Relaxed structures from a DFT study of a free-standing (110) film of 4 cation layers cut from polar orthorhombic (Pca21) HfO2; polar axis c, bare

They can include metastable forms, forms that only their symmetry keeps from distorting, and reference structures, such as a clean host or a free molecule. Many lattices were held, and may come from another functional. Learned potentials proposed many of the starting structures, and made any amorphous part.

A film (8 Hf and 16 O atoms), relaxed in r2SCAN+rVV10:
24
Lattice="5.0381 0 0 0 7.2419 0 0 0 19.8" pbc="T T F"
O 2.833 0.853 7.031
O 5.028 5.254 7.018
O 2.409 5.332 7.152
Hf 1.186 3.648 7.484
Hf 1.26 6.992 7.523
O 0.36 1.747 7.561
O 2.998 3.263 8.329
Hf 3.734 5.234 8.676
Hf 3.676 1.395 8.762
O 4.955 6.908 9.138
O 0.467 4.066 9.233
O 2.425 6.925 9.236
O 4.944 1.818 10.562
O 2.986 4.675 10.566
O 2.436 1.833 10.661
Hf 1.157 0.105 11.037
Hf 1.216 3.508 11.123
O 0.478 5.479 11.468
O 2.883 6.994 12.235
Hf 3.779 1.751 12.276
Hf 3.706 5.093 12.314
O 4.929 3.409 12.646
O 0.316 0.649 12.767
O 2.51 3.487 12.782
